Relaxed structures from a DFT study of a neutral Si atom on Ga's site in clean GaAs(110)

They can include metastable forms and reference structures, such as a clean host or a free molecule. Learned potentials proposed many of the starting structures, and made any amorphous part.

A slab (As54Ga53H12Si, net moment 1 μB), relaxed in r2SCAN+rVV10 with the first 24 atoms held:
120
Lattice="11.9806 0 0 0 11.2954 0 0 0 30" pbc="T T F"
H 0 0.529 6.033
H 3.994 0.529 6.033
H 7.987 0.529 6.033
H 1.997 3.73 6
H 5.99 3.73 6
H 9.984 3.73 6
H 0 6.176 6.033
H 3.994 6.176 6.033
H 7.987 6.176 6.033
H 1.997 9.378 6
H 5.99 9.378 6
H 9.984 9.378 6
As 0 1.412 7.282
As 3.994 1.412 7.282
As 7.987 1.412 7.282
Ga 1.997 2.824 7.282
Ga 5.99 2.824 7.282
Ga 9.984 2.824 7.282
As 0 7.06 7.282
As 3.994 7.06 7.282
As 7.987 7.06 7.282
Ga 1.997 8.472 7.282
Ga 5.99 8.472 7.282
Ga 9.984 8.472 7.282
Ga 0 5.566 9.232
Ga 3.993 5.566 9.232
Ga 7.987 5.566 9.232
Ga 0 11.213 9.232
Ga 3.993 11.213 9.231
Ga 7.987 11.213 9.231
As 1.997 4.154 9.3
As 5.99 4.155 9.299
As 9.984 4.154 9.3
As 1.997 9.802 9.301
As 5.99 9.802 9.3
As 9.984 9.802 9.301
As 0 1.325 11.244
As 3.994 1.325 11.242
As 7.987 1.325 11.242
As 0 6.972 11.244
As 3.993 6.973 11.244
As 7.988 6.973 11.244
Ga 1.997 2.736 11.28
Ga 5.99 2.736 11.278
Ga 9.984 2.736 11.28
Ga 1.996 8.384 11.282
Ga 5.99 8.384 11.281
Ga 9.984 8.384 11.282
Ga 0 5.562 13.249
Ga 3.993 5.563 13.249
Ga 7.987 5.563 13.249
Ga 3.993 11.212 13.247
Ga 7.987 11.212 13.247
As 1.996 4.15 13.267
As 5.99 4.152 13.262
As 9.984 4.15 13.267
As 1.997 9.8 13.268
As 5.99 9.8 13.267
As 9.984 9.8 13.268
Ga 0 11.211 13.251
As 0 1.321 15.258
As 3.993 1.325 15.251
As 7.987 1.325 15.251
Ga 1.995 2.736 15.257
Ga 5.99 2.738 15.251
Ga 9.985 2.735 15.257
As 0 6.972 15.253
As 3.993 6.973 15.254
As 7.988 6.973 15.254
Ga 1.996 8.383 15.257
Ga 5.99 8.383 15.255
Ga 9.985 8.384 15.257
As 1.995 4.158 17.243
As 5.99 4.156 17.237
As 9.985 4.158 17.243
As 1.997 9.796 17.25
As 5.99 9.801 17.244
As 9.983 9.796 17.25
Ga 0 5.573 17.265
Ga 3.995 5.568 17.262
Ga 7.986 5.568 17.262
Ga 0 11.211 17.269
Ga 3.991 11.21 17.256
Ga 7.99 11.21 17.255
Ga 1.994 2.74 19.226
Ga 5.99 2.714 19.204
Ga 9.986 2.74 19.226
Ga 2.004 8.386 19.243
Ga 5.99 8.388 19.232
Ga 9.977 8.386 19.243
As 0 1.314 19.278
As 3.988 1.315 19.26
As 7.992 1.315 19.26
As 0 6.969 19.277
As 4 6.955 19.281
As 7.98 6.955 19.281
As 5.99 4.118 21.216
As 1.996 4.175 21.229
As 9.984 4.175 21.229
As 2.01 9.83 21.244
As 5.99 9.826 21.235
As 9.971 9.83 21.244
Ga 0 5.596 21.335
Ga 4.006 5.579 21.343
Ga 7.975 5.58 21.343
Ga 0 11.233 21.336
Ga 4.011 11.266 21.326
Ga 7.969 11.266 21.326
Ga 2.009 2.358 22.818
Ga 9.972 2.358 22.818
Ga 2 7.984 22.8
Ga 5.99 7.988 22.804
Ga 9.981 7.984 22.8
Si 5.99 2.63 23.053
As 4.088 1.245 23.437
As 7.893 1.245 23.437
As 0 1.157 23.486
As 0 6.806 23.486
As 3.997 6.798 23.487
As 7.983 6.798 23.487

A slab (As54Ga53H12Si, net moment 1 μB), relaxed in r2SCAN+rVV10 with the first 24 atoms held:
120
Lattice="11.9806 0 0 0 11.2954 0 0 0 30" pbc="T T F"
H 0 0.529 6.033
H 3.994 0.529 6.033
H 7.987 0.529 6.033
H 1.997 3.73 6
H 5.99 3.73 6
H 9.984 3.73 6
H 0 6.176 6.033
H 3.994 6.176 6.033
H 7.987 6.176 6.033
H 1.997 9.378 6
H 5.99 9.378 6
H 9.984 9.378 6
As 0 1.412 7.282
As 3.994 1.412 7.282
As 7.987 1.412 7.282
Ga 1.997 2.824 7.282
Ga 5.99 2.824 7.282
Ga 9.984 2.824 7.282
As 0 7.06 7.282
As 3.994 7.06 7.282
As 7.987 7.06 7.282
Ga 1.997 8.472 7.282
Ga 5.99 8.472 7.282
Ga 9.984 8.472 7.282
Ga 0 5.566 9.232
Ga 3.994 5.566 9.232
Ga 7.987 5.566 9.232
Ga 0 11.213 9.232
Ga 3.994 11.214 9.233
Ga 7.987 11.213 9.232
As 1.997 4.154 9.3
As 5.99 4.154 9.3
As 9.984 4.155 9.3
As 1.997 9.803 9.299
As 5.99 9.803 9.299
As 9.984 9.802 9.3
As 0 1.325 11.244
As 3.994 1.325 11.247
As 7.988 1.325 11.244
As 0.001 6.972 11.244
As 3.994 6.973 11.244
As 7.987 6.972 11.244
Ga 1.996 2.736 11.28
Ga 5.991 2.736 11.28
Ga 9.984 2.737 11.279
Ga 1.997 8.385 11.278
Ga 5.99 8.385 11.278
Ga 9.984 8.384 11.28
Ga 3.994 5.563 13.249
Ga 7.987 5.562 13.25
Ga 7.989 11.212 13.25
Ga 11.978 11.212 13.25
As 1.997 4.15 13.266
As 5.99 4.15 13.266
As 9.984 4.151 13.265
Ga 0 5.563 13.25
As 1.996 9.802 13.262
As 5.991 9.802 13.262
As 9.984 9.797 13.266
Ga 3.994 11.212 13.255
Ga 1.995 8.381 15.244
Ga 5.992 8.381 15.244
As 3.994 1.328 15.263
As 7.99 1.327 15.254
As 11.978 1.327 15.254
Ga 1.993 2.737 15.256
Ga 5.994 2.737 15.256
Ga 9.984 2.745 15.259
As 0.001 6.97 15.255
As 3.994 6.972 15.253
As 7.986 6.97 15.255
Ga 9.984 8.382 15.255
As 2.002 4.149 17.245
As 5.985 4.15 17.245
As 9.984 4.17 17.243
As 1.989 9.798 17.231
As 5.998 9.798 17.231
As 9.984 9.8 17.242
Ga 3.994 11.186 17.249
Ga 0.006 5.574 17.271
Ga 3.994 5.564 17.259
Ga 7.981 5.574 17.27
Ga 7.992 11.217 17.261
Ga 11.975 11.217 17.261
Ga 1.977 2.742 19.245
Ga 6.01 2.742 19.245
Ga 9.984 2.758 19.231
Ga 2.009 8.37 19.206
Ga 5.978 8.37 19.206
Ga 9.984 8.384 19.23
As 3.994 1.297 19.281
As 7.997 1.323 19.27
As 11.971 1.323 19.27
As 3.994 6.945 19.277
As 0.003 6.965 19.286
As 7.984 6.965 19.286
As 1.997 4.167 21.241
As 5.99 4.167 21.24
As 9.984 4.168 21.241
As 2.037 9.844 21.197
As 5.95 9.844 21.197
As 9.984 9.827 21.219
Si 3.993 11.243 21.26
Ga 0 11.286 21.342
Ga 7.987 11.286 21.342
Ga -0.001 5.601 21.356
Ga 3.993 5.599 21.361
Ga 7.988 5.6 21.355
Ga 1.955 2.271 22.719
Ga 6.032 2.271 22.719
Ga 9.984 2.304 22.773
Ga 2.027 7.965 22.751
Ga 5.96 7.966 22.751
Ga 9.984 7.975 22.759
As 3.994 1.065 23.327
As 7.996 1.143 23.514
As 11.971 1.143 23.514
As 0.013 6.845 23.48
As 3.994 6.806 23.511
As 7.974 6.846 23.48

A slab (As54Ga53H12Si, net moment 1 μB), relaxed in r2SCAN+rVV10 with the first 24 atoms held:
120
Lattice="11.9806 0 0 0 11.2954 0 0 0 30" pbc="T T F"
H 0 0.529 6.033
H 3.994 0.529 6.033
H 7.987 0.529 6.033
H 1.997 3.73 6
H 5.99 3.73 6
H 9.984 3.73 6
H 0 6.176 6.033
H 3.994 6.176 6.033
H 7.987 6.176 6.033
H 1.997 9.378 6
H 5.99 9.378 6
H 9.984 9.378 6
As 0 1.412 7.282
As 3.994 1.412 7.282
As 7.987 1.412 7.282
Ga 1.997 2.824 7.282
Ga 5.99 2.824 7.282
Ga 9.984 2.824 7.282
As 0 7.06 7.282
As 3.994 7.06 7.282
As 7.987 7.06 7.282
Ga 1.997 8.472 7.282
Ga 5.99 8.472 7.282
Ga 9.984 8.472 7.282
Ga 0 5.565 9.231
Ga 3.993 5.565 9.231
Ga 7.987 5.565 9.231
Ga 0 11.213 9.232
Ga 3.993 11.214 9.232
Ga 7.987 11.214 9.232
As 1.996 4.154 9.3
As 5.99 4.155 9.3
As 9.984 4.154 9.3
As 1.997 9.802 9.3
As 5.99 9.803 9.3
As 9.984 9.802 9.3
As 0 1.322 11.246
As 3.993 1.326 11.244
As 7.988 1.326 11.244
As 0 6.973 11.242
As 3.993 6.972 11.243
As 7.987 6.972 11.243
Ga 1.994 2.738 11.282
Ga 5.99 2.737 11.28
Ga 9.986 2.738 11.282
Ga 1.996 8.384 11.28
Ga 5.99 8.383 11.28
Ga 9.984 8.384 11.28
Ga 3.991 5.564 13.249
Ga 7.989 5.564 13.249
Ga 3.992 11.206 13.244
Ga 7.989 11.206 13.244
As 1.993 4.156 13.266
As 5.99 4.155 13.267
As 9.987 4.156 13.266
Ga 0 5.576 13.256
As 1.998 9.794 13.269
As 5.99 9.796 13.267
As 9.982 9.794 13.269
Ga 0 11.207 13.253
As 3.988 1.322 15.246
As 7.993 1.323 15.246
Ga 5.99 2.715 15.237
As 0 1.323 15.255
Ga 1.993 2.739 15.254
Ga 9.988 2.739 15.254
As 0 6.99 15.261
As 4 6.962 15.26
As 7.981 6.962 15.26
Ga 2.007 8.394 15.272
Ga 5.99 8.381 15.258
Ga 9.973 8.394 15.272
As 1.99 4.156 17.24
As 9.99 4.156 17.24
As 5.99 9.799 17.248
As 5.99 4.118 17.254
Ga 0 5.579 17.263
Ga 3.984 5.565 17.277
Ga 7.997 5.565 17.277
As 2.007 9.819 17.26
As 9.974 9.819 17.26
Ga 0 11.222 17.272
Ga 4.013 11.23 17.263
Ga 7.967 11.23 17.263
Ga 1.989 2.765 19.241
Si 5.99 2.765 19.233
Ga 9.992 2.765 19.241
Ga 1.995 8.387 19.24
Ga 5.99 8.398 19.247
Ga 9.986 8.387 19.24
As 0 1.307 19.288
As 4.046 1.36 19.285
As 7.935 1.36 19.285
As 0 6.959 19.274
As 3.997 6.965 19.271
As 7.984 6.966 19.27
As 5.99 4.064 21.211
As 2.027 9.842 21.216
As 5.99 9.835 21.249
As 9.953 9.842 21.216
As 1.995 4.152 21.256
As 9.986 4.152 21.255
Ga 4.013 5.546 21.296
Ga 7.968 5.546 21.295
Ga 0 5.58 21.34
Ga 4.028 0.003 21.413
Ga 7.952 0.003 21.414
Ga 0 11.22 21.359
Ga 2.008 2.306 22.844
Ga 9.972 2.306 22.844
Ga 2.013 7.978 22.76
Ga 5.99 7.961 22.783
Ga 9.968 7.978 22.76
Ga 5.99 2.584 23.212
As 4.001 6.76 23.443
As 7.979 6.76 23.443
As 0 1.14 23.498
As 3.996 1.165 23.54
As 7.985 1.166 23.54
As 0 6.828 23.465

A slab (As54Ga53H12Si, net moment 1 μB), relaxed in r2SCAN+rVV10 with the first 24 atoms held:
120
Lattice="11.9806 0 0 0 11.2954 0 0 0 30" pbc="T T F"
H 0 0.529 6.033
H 3.994 0.529 6.033
H 7.987 0.529 6.033
H 1.997 3.73 6
H 5.99 3.73 6
H 9.984 3.73 6
H 0 6.176 6.033
H 3.994 6.176 6.033
H 7.987 6.176 6.033
H 1.997 9.378 6
H 5.99 9.378 6
H 9.984 9.378 6
As 0 1.412 7.282
As 3.994 1.412 7.282
As 7.987 1.412 7.282
Ga 1.997 2.824 7.282
Ga 5.99 2.824 7.282
Ga 9.984 2.824 7.282
As 0 7.06 7.282
As 3.994 7.06 7.282
As 7.987 7.06 7.282
Ga 1.997 8.472 7.282
Ga 5.99 8.472 7.282
Ga 9.984 8.472 7.282
Ga 0 5.566 9.231
Ga 3.993 5.565 9.231
Ga 7.987 5.565 9.231
Ga 0 11.213 9.232
Ga 3.993 11.214 9.232
Ga 7.987 11.214 9.232
As 1.996 4.154 9.299
As 5.99 4.154 9.3
As 9.984 4.154 9.299
As 1.997 9.802 9.301
As 5.99 9.802 9.301
As 9.984 9.802 9.301
As 0 1.322 11.246
As 3.993 1.326 11.244
As 7.988 1.326 11.244
As 0 6.973 11.242
As 3.994 6.972 11.243
As 7.987 6.972 11.243
Ga 1.994 2.737 11.28
Ga 5.99 2.737 11.281
Ga 9.986 2.738 11.28
Ga 1.997 8.384 11.281
Ga 5.99 8.383 11.28
Ga 9.984 8.384 11.281
Ga 3.991 5.563 13.249
Ga 7.989 5.563 13.249
Ga 3.992 11.206 13.244
Ga 7.988 11.206 13.244
As 1.993 4.155 13.264
As 5.99 4.154 13.269
As 9.988 4.155 13.264
Ga 0 5.576 13.255
As 1.998 9.795 13.27
As 5.99 9.796 13.267
As 9.982 9.795 13.27
Ga 0 11.208 13.253
As 3.988 1.322 15.247
As 7.993 1.322 15.247
Ga 1.992 2.738 15.25
Ga 5.99 2.716 15.24
Ga 9.988 2.738 15.25
As 0 1.321 15.256
As 0 6.991 15.259
As 3.999 6.964 15.258
As 7.982 6.964 15.258
Ga 2.007 8.395 15.272
Ga 5.99 8.381 15.256
Ga 9.974 8.395 15.272
As 1.99 4.157 17.232
As 9.99 4.157 17.232
As 5.99 9.796 17.248
As 5.99 4.123 17.255
Ga 0 5.58 17.259
Ga 3.983 5.567 17.272
Ga 7.998 5.567 17.272
As 2.006 9.816 17.264
As 9.974 9.816 17.264
Ga 0 11.219 17.273
Ga 4.013 11.225 17.262
Ga 7.968 11.225 17.262
Si 5.99 2.748 19.23
Ga 1.987 2.761 19.229
Ga 9.994 2.761 19.229
Ga 1.994 8.385 19.246
Ga 9.986 8.385 19.246
As 0 1.302 19.289
As 4.041 1.353 19.288
As 7.939 1.353 19.288
As 0 6.959 19.271
As 3.997 6.965 19.268
As 7.984 6.965 19.268
Ga 5.99 8.397 19.25
As 1.991 4.15 21.237
As 5.99 4.08 21.188
As 9.99 4.15 21.237
As 2.022 9.831 21.229
As 9.959 9.831 21.229
Ga 0 5.583 21.337
Ga 3.998 5.553 21.296
Ga 7.982 5.553 21.296
As 5.99 9.832 21.251
Ga 0 11.226 21.367
Ga 4.02 11.292 21.406
Ga 7.961 11.292 21.406
Ga 1.996 2.317 22.825
Ga 9.985 2.317 22.825
Ga 5.99 7.947 22.77
Ga 2.007 7.951 22.752
Ga 9.974 7.951 22.752
Ga 5.991 2.438 23.002
As 4.003 6.75 23.446
As 7.978 6.75 23.446
As 0 1.149 23.504
As 3.987 1.177 23.534
As 7.994 1.177 23.534
As 0 6.804 23.475

A slab (As54Ga53H12Si, net moment 1 μB), relaxed in r2SCAN+rVV10 with the first 24 atoms held:
120
Lattice="11.9806 0 0 0 11.2954 0 0 0 30" pbc="T T F"
H 0 0.529 6.033
H 3.994 0.529 6.033
H 7.987 0.529 6.033
H 1.997 3.73 6
H 5.99 3.73 6
H 9.984 3.73 6
H 0 6.176 6.033
H 3.994 6.176 6.033
H 7.987 6.176 6.033
H 1.997 9.378 6
H 5.99 9.378 6
H 9.984 9.378 6
As 0 1.412 7.282
As 3.994 1.412 7.282
As 7.987 1.412 7.282
Ga 1.997 2.824 7.282
Ga 5.99 2.824 7.282
Ga 9.984 2.824 7.282
As 0 7.06 7.282
As 3.994 7.06 7.282
As 7.987 7.06 7.282
Ga 1.997 8.472 7.282
Ga 5.99 8.472 7.282
Ga 9.984 8.472 7.282
Ga 0.001 5.565 9.232
Ga 3.994 5.565 9.23
Ga 7.986 5.565 9.232
Ga 3.994 11.215 9.239
Ga 7.99 11.214 9.232
Ga 11.978 11.214 9.232
As 1.998 4.153 9.3
As 5.989 4.153 9.3
As 9.984 4.156 9.298
As 1.996 9.805 9.298
As 5.991 9.805 9.298
As 9.984 9.799 9.301
As 7.991 1.33 11.241
As 11.977 1.33 11.241
As 0.003 6.967 11.246
As 3.994 6.969 11.243
As 7.984 6.967 11.246
As 3.994 1.328 11.26
Ga 1.994 2.737 11.281
Ga 5.993 2.737 11.281
Ga 9.984 2.75 11.285
Ga 1.997 8.38 11.271
Ga 5.991 8.38 11.271
Ga 9.984 8.378 11.28
Ga 3.994 5.561 13.249
Ga 3.994 11.185 13.249
Ga 7.993 11.215 13.243
Ga 11.974 11.215 13.243
As 2.004 4.14 13.273
As 5.983 4.14 13.273
As 9.984 4.17 13.269
Ga 0.011 5.572 13.265
Ga 7.976 5.572 13.265
As 1.989 9.799 13.254
As 5.998 9.799 13.254
As 9.984 9.797 13.26
As 7.997 1.327 15.244
As 11.97 1.327 15.244
Ga 2.018 8.393 15.242
Ga 5.969 8.393 15.242
As 3.994 1.298 15.29
Ga 1.976 2.738 15.276
Ga 6.011 2.738 15.276
Ga 9.984 2.756 15.256
As 0.009 6.991 15.266
As 3.993 6.963 15.255
As 7.978 6.991 15.265
Ga 9.984 8.393 15.255
As 1.993 4.158 17.242
As 5.994 4.158 17.242
As 9.984 4.159 17.241
As 2.042 9.838 17.24
As 5.945 9.838 17.24
As 9.984 9.8 17.24
Ga 3.993 5.564 17.274
Ga 7.991 5.575 17.27
Ga 11.977 5.575 17.27
Si 3.993 11.222 17.252
Ga 7.996 11.246 17.266
Ga 11.971 11.246 17.266
As 3.993 1.264 19.223
Ga 1.976 2.715 19.211
Ga 6.011 2.715 19.211
Ga 9.984 2.734 19.232
Ga 2.015 8.372 19.249
Ga 5.972 8.372 19.249
Ga 9.984 8.383 19.238
As 7.997 1.297 19.287
As 11.97 1.297 19.287
As 3.993 6.943 19.284
As 0.005 6.971 19.265
As 7.982 6.971 19.265
As 2.003 4.141 21.202
As 5.984 4.141 21.202
As 9.984 4.163 21.212
As 1.985 9.779 21.238
As 6.002 9.779 21.238
As 9.984 9.786 21.239
Ga 0.008 5.59 21.335
Ga 7.979 5.59 21.335
Ga 3.993 11.171 21.337
Ga 3.994 5.578 21.358
Ga 7.993 11.219 21.363
Ga 11.974 11.219 21.363
Ga 1.987 2.274 22.734
Ga 6 2.274 22.734
Ga 9.984 2.29 22.745
Ga 1.996 7.902 22.766
Ga 5.99 7.902 22.766
Ga 9.984 7.905 22.762
As 3.994 1.13 23.439
As 7.991 1.145 23.494
As 11.977 1.145 23.494
As 0 6.763 23.492
As 3.993 6.769 23.504
As 7.986 6.763 23.492

A slab (As54Ga53H12Si, net moment 1 μB), relaxed in r2SCAN+rVV10 with the first 24 atoms held:
120
Lattice="11.9806 0 0 0 11.2954 0 0 0 30" pbc="T T F"
H 0 0.529 6.033
H 3.994 0.529 6.033
H 7.987 0.529 6.033
H 1.997 3.73 6
H 5.99 3.73 6
H 9.984 3.73 6
H 0 6.176 6.033
H 3.994 6.176 6.033
H 7.987 6.176 6.033
H 1.997 9.378 6
H 5.99 9.378 6
H 9.984 9.378 6
As 0 1.412 7.282
As 3.994 1.412 7.282
As 7.987 1.412 7.282
Ga 1.997 2.824 7.282
Ga 5.99 2.824 7.282
Ga 9.984 2.824 7.282
As 0 7.06 7.282
As 3.994 7.06 7.282
As 7.987 7.06 7.282
Ga 1.997 8.472 7.282
Ga 5.99 8.472 7.282
Ga 9.984 8.472 7.282
Ga 0 5.565 9.231
Ga 3.993 5.565 9.231
Ga 7.987 5.566 9.232
Ga 0 11.214 9.232
Ga 3.993 11.214 9.233
Ga 7.988 11.214 9.232
As 1.997 4.154 9.301
As 5.99 4.154 9.299
As 9.984 4.154 9.301
As 1.997 9.803 9.299
As 5.99 9.803 9.299
As 9.984 9.802 9.3
As -0.001 1.326 11.244
As 3.994 1.325 11.247
As 7.987 1.324 11.244
As 0 6.971 11.244
As 3.993 6.973 11.243
As 7.987 6.972 11.244
Ga 1.997 2.737 11.283
Ga 5.991 2.737 11.279
Ga 9.983 2.737 11.281
Ga 1.996 8.384 11.277
Ga 5.99 8.384 11.278
Ga 9.984 8.383 11.28
Ga 3.994 5.563 13.248
Ga 7.986 5.563 13.249
Ga 11.978 11.213 13.25
As 1.998 4.15 13.271
As 5.99 4.15 13.264
As 9.983 4.151 13.268
Ga 0 5.562 13.25
As 1.995 9.802 13.26
As 5.991 9.801 13.263
As 9.985 9.797 13.266
Ga 3.993 11.211 13.254
Ga 7.99 11.211 13.251
Ga 1.995 8.381 15.242
Ga 5.992 8.38 15.246
As 3.995 1.326 15.262
As 7.988 1.325 15.255
As 11.978 1.329 15.255
Ga 1.996 2.735 15.262
Ga 5.993 2.74 15.256
Ga 9.981 2.743 15.264
As 0.002 6.967 15.256
As 3.993 6.972 15.252
As 7.987 6.969 15.255
Ga 9.985 8.382 15.257
As 5.984 4.142 17.249
As 1.988 9.799 17.229
As 5.998 9.803 17.232
As 9.984 9.802 17.243
As 2.008 4.145 17.257
As 9.979 4.167 17.25
Ga 0.006 5.562 17.268
Ga 4.002 5.565 17.259
Ga 7.972 5.573 17.272
Ga 3.993 11.192 17.254
Ga 7.993 11.224 17.27
Ga 11.976 11.221 17.263
Ga 9.981 2.767 19.247
Ga 2.002 8.363 19.194
Ga 5.979 8.39 19.211
Ga 9.985 8.387 19.228
As 4.002 1.3 19.286
As 7.991 1.338 19.273
As 11.972 1.329 19.272
Ga 1.984 2.746 19.262
Ga 6.01 2.766 19.279
As 3.997 6.951 19.276
As 7.98 6.972 19.285
As 11.979 6.955 19.277
As 2.041 9.848 21.175
As 9.965 9.845 21.207
As 5.962 9.885 21.201
As 5.995 4.126 21.29
As 2.008 4.175 21.264
As 9.973 4.176 21.266
Ga -0.001 5.588 21.347
Ga 4.035 5.576 21.343
Ga 7.953 5.586 21.343
Si 3.997 11.251 21.274
Ga 11.978 11.26 21.33
Ga 7.982 0.052 21.372
Ga 1.972 2.282 22.77
Ga 9.959 2.325 22.837
Ga 2.028 8.015 22.777
Ga 5.961 8.035 22.792
Ga 9.984 8.021 22.772
Ga 5.998 2.582 23.219
As 4.001 1.064 23.323
As 11.969 1.141 23.493
As 7.988 1.154 23.532
As 3.997 6.824 23.485
As 0.014 6.863 23.463
As 7.972 6.868 23.458

A slab (As54Ga53H12Si, net moment 1 μB), relaxed in r2SCAN+rVV10 with the first 24 atoms held:
120
Lattice="11.9806 0 0 0 11.2954 0 0 0 30" pbc="T T F"
H 0 0.529 6.033
H 3.994 0.529 6.033
H 7.987 0.529 6.033
H 1.997 3.73 6
H 5.99 3.73 6
H 9.984 3.73 6
H 0 6.176 6.033
H 3.994 6.176 6.033
H 7.987 6.176 6.033
H 1.997 9.378 6
H 5.99 9.378 6
H 9.984 9.378 6
As 0 1.412 7.282
As 3.994 1.412 7.282
As 7.987 1.412 7.282
Ga 1.997 2.824 7.282
Ga 5.99 2.824 7.282
Ga 9.984 2.824 7.282
As 0 7.06 7.282
As 3.994 7.06 7.282
As 7.987 7.06 7.282
Ga 1.997 8.472 7.282
Ga 5.99 8.472 7.282
Ga 9.984 8.472 7.282
Ga 0.001 5.565 9.231
Ga 3.993 5.565 9.23
Ga 7.987 5.566 9.231
Ga 3.993 11.215 9.239
Ga 7.99 11.214 9.232
Ga 11.978 11.215 9.232
As 1.998 4.153 9.301
As 5.989 4.154 9.298
As 9.984 4.156 9.298
As 1.996 9.804 9.299
As 5.991 9.804 9.3
As 9.984 9.798 9.302
As 7.991 1.33 11.242
As 11.977 1.332 11.241
As 0.003 6.966 11.246
As 3.993 6.969 11.243
As 7.984 6.967 11.246
As 3.994 1.328 11.26
Ga 1.995 2.738 11.283
Ga 5.993 2.738 11.277
Ga 9.983 2.751 11.286
Ga 1.996 8.38 11.273
Ga 5.991 8.38 11.274
Ga 9.985 8.378 11.282
Ga 3.995 5.56 13.248
Ga 7.994 11.216 13.246
Ga 11.974 11.219 13.245
As 2.005 4.138 13.277
As 5.983 4.138 13.269
As 9.983 4.169 13.273
Ga 0.011 5.571 13.266
Ga 7.975 5.572 13.265
As 1.988 9.801 13.254
As 5.998 9.8 13.257
As 9.985 9.8 13.261
Ga 3.993 11.186 13.25
As 11.97 1.326 15.25
Ga 2.017 8.395 15.243
Ga 5.969 8.394 15.246
As 3.995 1.293 15.296
As 7.996 1.323 15.25
Ga 1.979 2.736 15.284
Ga 6.011 2.741 15.277
Ga 9.981 2.755 15.262
As 0.008 6.992 15.265
As 3.992 6.966 15.252
As 7.98 6.994 15.264
Ga 9.984 8.397 15.258
As 1.998 4.16 17.246
As 5.993 4.159 17.239
As 9.979 4.16 17.247
As 2.038 9.836 17.248
As 5.948 9.841 17.25
Ga 4.001 5.569 17.27
Ga 7.983 5.579 17.268
Ga 11.977 5.568 17.264
As 9.984 9.799 17.251
Si 3.992 11.221 17.268
Ga 11.969 11.25 17.279
Ga 7.999 11.253 17.285
As 3.999 1.276 19.232
Ga 1.98 2.724 19.219
Ga 6.009 2.745 19.236
Ga 9.98 2.745 19.243
Ga 9.986 8.381 19.247
As 7.99 1.315 19.299
As 11.97 1.305 19.297
As 3.999 6.95 19.28
As 0.008 6.963 19.256
As 7.975 6.977 19.263
Ga 2.015 8.376 19.257
Ga 5.971 8.399 19.269
As 2.016 4.134 21.225
As 9.974 4.166 21.234
As 2 9.8 21.237
As 9.965 9.806 21.238
As 5.983 4.089 21.258
Ga 4.029 5.543 21.337
Ga 0.013 5.558 21.319
Ga 7.94 5.556 21.315
As 6.003 9.83 21.255
Ga 3.997 11.231 21.378
Ga 11.972 11.207 21.369
Ga 7.987 11.285 21.405
Ga 2.012 2.29 22.813
Ga 9.965 2.315 22.823
Ga 1.998 7.944 22.79
Ga 9.982 7.942 22.779
Ga 5.991 7.962 22.802
Ga 5.999 2.604 23.236
As 4.009 1.154 23.469
As 7.988 1.167 23.526
As 11.977 1.153 23.487
As 0.002 6.763 23.47
As 3.997 6.771 23.477
As 7.982 6.765 23.468

A slab (As54Ga53H12Si, net moment 1 μB), relaxed in r2SCAN+rVV10 with the first 24 atoms held:
120
Lattice="11.9806 0 0 0 11.2954 0 0 0 30" pbc="T T F"
H 0 0.529 6.033
H 3.994 0.529 6.033
H 7.987 0.529 6.033
H 1.997 3.73 6
H 5.99 3.73 6
H 9.984 3.73 6
H 0 6.176 6.033
H 3.994 6.176 6.033
H 7.987 6.176 6.033
H 1.997 9.378 6
H 5.99 9.378 6
H 9.984 9.378 6
As 0 1.412 7.282
As 3.994 1.412 7.282
As 7.987 1.412 7.282
Ga 1.997 2.824 7.282
Ga 5.99 2.824 7.282
Ga 9.984 2.824 7.282
As 0 7.06 7.282
As 3.994 7.06 7.282
As 7.987 7.06 7.282
Ga 1.997 8.472 7.282
Ga 5.99 8.472 7.282
Ga 9.984 8.472 7.282
Ga 0.009 5.572 9.241
Ga 3.994 5.563 9.23
Ga 7.979 5.572 9.241
Ga 3.994 11.195 9.229
Ga 7.994 11.218 9.23
Ga 11.974 11.218 9.23
As 2.005 4.141 9.306
As 5.982 4.142 9.306
As 9.984 4.165 9.298
As 1.991 9.806 9.295
As 5.996 9.806 9.295
As 9.984 9.802 9.297
As 7.997 1.328 11.237
As 11.97 1.328 11.237
As 3.994 6.963 11.243
As 3.994 1.299 11.285
Ga 1.976 2.74 11.303
Ga 6.011 2.74 11.303
Ga 9.984 2.758 11.283
As 0.009 6.989 11.251
As 7.978 6.989 11.251
Ga 2.017 8.391 11.27
Ga 5.97 8.391 11.271
Ga 9.984 8.392 11.282
As 1.993 4.158 13.266
As 5.994 4.158 13.266
As 9.984 4.159 13.266
Ga 3.994 5.563 13.261
Ga 7.99 5.576 13.258
Ga 11.977 5.575 13.258
As 2.038 9.83 13.269
As 5.949 9.83 13.269
As 9.984 9.795 13.267
Si 3.994 11.212 13.251
Ga 7.998 11.244 13.259
Ga 11.97 11.244 13.259
As 3.994 1.283 15.205
Ga 1.977 2.727 15.242
Ga 6.01 2.727 15.242
As 0.007 6.985 15.245
As 7.98 6.985 15.245
As 7.997 1.317 15.267
As 11.97 1.317 15.267
Ga 9.984 2.747 15.265
As 3.994 6.956 15.261
Ga 2.017 8.381 15.287
Ga 5.971 8.381 15.287
Ga 9.984 8.387 15.271
As 2.005 4.125 17.23
As 5.982 4.125 17.23
As 9.983 4.155 17.237
Ga 3.994 5.545 17.281
Ga 0.01 5.556 17.26
Ga 7.977 5.556 17.261
As 1.989 9.787 17.256
As 5.998 9.787 17.257
As 9.984 9.786 17.252
Ga 3.994 11.171 17.276
Ga 7.994 11.202 17.29
Ga 11.974 11.202 17.289
Ga 1.994 2.706 19.233
Ga 5.993 2.706 19.234
Ga 9.984 2.716 19.233
Ga 1.995 8.346 19.247
Ga 5.992 8.347 19.248
Ga 9.984 8.346 19.241
As 3.994 1.293 19.255
As 7.99 1.294 19.286
As 11.977 1.293 19.286
As 0.002 6.928 19.271
As 3.994 6.931 19.281
As 7.985 6.928 19.274
As 1.997 4.129 21.22
As 5.99 4.126 21.222
As 9.983 4.128 21.226
As 1.996 9.782 21.224
As 5.992 9.782 21.226
As 9.983 9.781 21.223
Ga 0 5.553 21.347
Ga 7.986 5.553 21.349
Ga 3.994 11.209 21.338
Ga 3.994 5.553 21.355
Ga 7.988 11.215 21.36
Ga 11.979 11.213 21.359
Ga 1.994 2.263 22.76
Ga 5.993 2.262 22.763
Ga 9.984 2.262 22.765
Ga 1.998 7.911 22.761
Ga 5.989 7.911 22.762
Ga 9.984 7.911 22.759
As 0 1.123 23.498
As 3.993 1.118 23.477
As 7.987 1.123 23.5
As 0.001 6.762 23.486
As 3.993 6.763 23.493
As 7.987 6.763 23.488
